Relaxed point defects in LiNbO3 (R-3)

Each is one defect in a periodic cell, named by the atoms that it adds and removes. Nearby atoms may have rearranged, and its site needn't be the most stable one. Unless it was free, the lattice is the bulk crystal's, which may come from another functional.

Zr in place of one Nb atom (Li16Nb15O48Zr, atomic moments summing to 0.8 μB), loosely relaxed in HSE06:
80
Lattice="-5.209 -9.0223 0 -10.4181 0 0 -5.209 -3.0074 -9.4789" pbc="T T T"
Nb -10.408 -9.006 -9.157
Nb -13.022 -4.498 -9.177
Nb -15.621 -9.01 -9.146
Nb -7.808 -4.493 -9.13
O -14.593 -10.386 -8.354
O -9.384 -10.399 -8.373
O -17.336 -9.213 -8.367
O -12.121 -9.203 -8.367
O -14.944 -7.423 -8.363
O -9.722 -7.434 -8.364
O -11.984 -5.874 -8.394
O -6.774 -5.88 -8.361
O -14.717 -4.697 -8.371
O -9.522 -4.705 -8.354
O -12.333 -2.921 -8.385
O -7.122 -2.911 -8.349
Li -5.198 -2.983 -7.465
Li -13.026 -7.495 -7.436
Li -7.805 -7.51 -7.42
Li -10.425 -3.005 -7.423
Li -18.229 -10.557 -6.775
Li -13.029 -10.524 -6.763
Li -15.661 -6.034 -6.772
Li -10.426 -5.968 -6.776
O -16.332 -10.611 -5.858
O -11.458 -7.595 -5.91
O -6.168 -4.363 -5.869
O -8.884 -3.15 -5.874
O -14.038 -3.148 -5.877
O -11.11 -10.559 -5.839
O -8.683 -8.892 -5.807
O -13.925 -8.842 -5.839
O -16.665 -7.651 -5.832
O -13.715 -6.133 -5.844
O -8.514 -6.143 -5.832
O -11.332 -4.309 -5.837
Nb -15.64 -9.049 -5.055
Nb -10.45 -8.955 -5.119
Nb -7.886 -4.517 -5.05
Nb -13.069 -4.532 -5.046
Zr -5.277 -3.104 -4.473
Nb -13.041 -7.529 -4.409
Nb -7.812 -7.522 -4.387
Nb -10.468 -3.035 -4.419
O -11.946 -8.928 -3.662
O -6.768 -8.903 -3.6
O -14.723 -7.738 -3.602
O -9.55 -7.687 -3.642
O -12.307 -5.987 -3.633
O -7.139 -5.954 -3.603
O -4.12 -4.475 -3.627
O -9.461 -4.43 -3.638
O -7.052 -3.255 -3.63
O -12.156 -3.213 -3.604
O -9.76 -1.446 -3.636
O -4.314 -1.343 -3.638
Li -10.429 -6.012 -2.721
Li -5.175 -6.006 -2.709
Li -7.848 -1.557 -2.74
Li -2.479 -1.49 -2.613
Li -13.065 -4.5 -2.07
Li -7.797 -4.486 -2.071
Li -15.612 -9.009 -2.042
Li -10.42 -8.88 -1.959
O -6.201 -1.614 -1.158
O -13.683 -9.089 -1.131
O -8.494 -9.083 -1.087
O -11.304 -7.3 -1.106
O -6.096 -7.308 -1.106
O -14.046 -6.127 -1.112
O -8.841 -6.127 -1.104
O -11.098 -4.576 -1.107
O -5.869 -4.576 -1.116
O -8.708 -2.796 -1.119
O -3.483 -2.782 -1.105
O -11.44 -1.601 -1.094
Nb -13.02 -7.505 -0.324
Nb -7.802 -7.494 -0.313
Nb -10.418 -3.001 -0.325
Nb -5.197 -2.99 -0.329

Zr in place of one Nb atom (Li16Nb15O48Zr, charge -1), loosely relaxed in HSE06:
80
Lattice="-5.209 -9.0223 0 -10.4181 0 0 -5.209 -3.0074 -9.4789" pbc="T T T"
Nb -15.627 -9.023 -9.159
Nb -10.404 -9.023 -9.152
Nb -13.03 -4.521 -9.151
Nb -7.817 -4.501 -9.152
O -14.595 -10.398 -8.372
O -9.385 -10.41 -8.366
O -17.334 -9.227 -8.371
O -12.124 -9.212 -8.377
O -14.954 -7.439 -8.373
O -9.732 -7.442 -8.359
O -11.998 -5.895 -8.359
O -6.795 -5.893 -8.376
O -14.741 -4.715 -8.368
O -9.524 -4.704 -8.359
O -12.336 -2.936 -8.377
O -7.131 -2.92 -8.368
Li -13.019 -7.522 -7.395
Li -7.813 -7.513 -7.394
Li -10.422 -3.009 -7.395
Li -5.209 -2.993 -7.396
Li -18.228 -10.538 -6.753
Li -13.01 -10.518 -6.754
Li -15.637 -6.007 -6.755
Li -10.418 -6.014 -6.705
O -16.328 -10.595 -5.859
O -11.095 -10.573 -5.875
O -13.914 -8.844 -5.861
O -8.684 -8.808 -5.87
O -16.638 -7.625 -5.86
O -13.702 -6.12 -5.87
O -6.133 -4.324 -5.875
O -14.028 -3.148 -5.876
O -8.866 -3.114 -5.87
O -11.445 -7.645 -5.83
O -8.49 -6.089 -5.829
O -11.317 -4.308 -5.83
Nb -15.628 -9.02 -5.07
Nb -10.372 -9.046 -5.056
Nb -13.069 -4.536 -5.056
Nb -7.815 -4.456 -5.055
Nb -12.987 -7.55 -4.414
Nb -7.807 -7.477 -4.413
Nb -10.46 -3.024 -4.414
Zr -5.209 -3.011 -4.386
O -11.998 -8.932 -3.611
O -6.781 -8.885 -3.636
O -14.722 -7.731 -3.636
O -9.512 -7.655 -3.631
O -12.294 -5.981 -3.634
O -7.106 -5.927 -3.611
O -4.091 -4.475 -3.616
O -9.452 -4.41 -3.632
O -12.152 -3.189 -3.61
O -7.038 -3.243 -3.614
O -9.755 -1.429 -3.637
O -4.5 -1.307 -3.618
Li -10.419 -6.015 -2.738
Li -5.16 -6.012 -2.743
Li -7.833 -1.55 -2.744
Li -2.63 -1.464 -2.742
Li -15.626 -9.02 -2.084
Li -10.401 -9.045 -2.098
Li -13.049 -4.512 -2.097
Li -7.801 -4.485 -2.095
O -13.709 -9.104 -1.106
O -8.491 -9.089 -1.105
O -11.306 -7.326 -1.114
O -6.095 -7.317 -1.109
O -14.043 -6.142 -1.105
O -8.838 -6.124 -1.112
O -11.11 -4.589 -1.112
O -5.87 -4.586 -1.108
O -8.718 -2.809 -1.107
O -3.509 -2.789 -1.11
O -11.451 -1.616 -1.11
O -6.246 -1.641 -1.109
Nb -13.014 -7.526 -0.327
Nb -7.809 -7.502 -0.328
Nb -10.433 -3.006 -0.328
Nb -5.208 -3.005 -0.307
